Relaxed structures from a DFT study of a free-standing (110) film of 6 cation layers cut from tetragonal (P42/nmc) HfO2; indexed on a 3.6 × 3.6 × 5.2 Å cell, at -1.5% biaxial strain, bare

They can include metastable forms, forms that only their symmetry keeps from distorting, and reference structures, such as a clean host or a free molecule. Many lattices were held, and may come from another functional. Learned potentials proposed many of the starting structures, and made any amorphous part.

A bulk crystal (HfO2), relaxed in r2SCAN+rVV10 with the lattice of the film's plane held:
{"group": "Ccce", "origin": 2, "cell": {"a": 4.966, "b": 5.073, "c": 5.08}, "sites": [["Hf", "4a", 0, 0.25, 0.25], ["O", "8h", 0.25, 0, 0.0429]]}

A film (12 Hf and 24 O atoms), relaxed in r2SCAN+rVV10:
36
Lattice="4.9664 0 0 0 5.0797 0 0 0 28.8" pbc="T T F"
O 1.261 1.24 6.991
O 3.738 3.74 6.996
Hf 2.498 5.032 7.911
Hf 0.017 2.49 8.001
O 3.743 1.149 8.934
O 1.263 3.825 8.935
O 1.217 1.3 9.542
O 3.792 3.671 9.548
Hf 2.503 2.485 10.542
Hf 0.021 5.026 10.578
O 3.796 1.384 11.665
O 1.217 3.59 11.667
O 1.254 1.015 11.999
O 3.761 3.962 12.002
Hf 0.021 2.486 13.069
Hf 2.502 5.023 13.183
O 3.742 1.017 14.403
O 1.259 1.474 14.402
O 3.743 3.489 14.4
O 1.26 3.947 14.401
Hf 0.019 5.023 15.621
Hf 2.502 2.483 15.734
O 1.27 1.012 16.804
O 3.729 3.958 16.8
O 3.695 1.381 17.138
O 1.306 3.588 17.136
Hf 2.501 5.023 18.225
Hf 0.019 2.483 18.26
O 1.305 1.298 19.259
O 3.698 3.668 19.256
O 3.744 1.146 19.869
O 1.259 3.822 19.868
Hf 2.503 2.486 20.801
Hf 0.021 5.027 20.891
O 1.258 1.237 21.809
O 3.747 3.737 21.808

A film (12 Hf and 24 O atoms), relaxed in r2SCAN+rVV10:
36
Lattice="4.9664 0 0 0 5.0797 0 0 0 29" pbc="T T F"
O 1.245 1.262 7.019
O 3.728 3.801 7.019
Hf 0.002 2.532 7.966
Hf 2.485 5.072 7.964
O 3.735 1.253 8.905
O 1.251 3.795 8.905
O 1.251 1.256 9.62
O 3.735 3.793 9.62
Hf 2.479 2.538 10.595
Hf 4.962 5.078 10.593
O 3.723 1.268 11.592
O 1.24 3.81 11.592
O 1.24 1.272 12.194
O 3.723 3.811 12.194
Hf 2.484 0.004 13.2
Hf 0 2.543 13.201
O 3.725 1.273 14.213
O 1.242 3.813 14.213
O 1.242 1.273 14.787
O 3.726 3.813 14.787
Hf 4.966 0.005 15.799
Hf 2.482 2.544 15.8
O 3.728 1.277 16.806
O 1.245 3.819 16.806
O 1.246 1.28 17.408
O 3.727 3.816 17.408
Hf 2.483 0.005 18.405
Hf 0 2.545 18.408
O 3.734 1.265 19.381
O 1.239 3.819 19.381
O 1.247 1.276 20.095
O 3.726 3.807 20.095
Hf 0.003 0.001 21.03
Hf 2.486 2.541 21.04
O 3.729 1.27 21.981
O 1.244 3.813 21.981
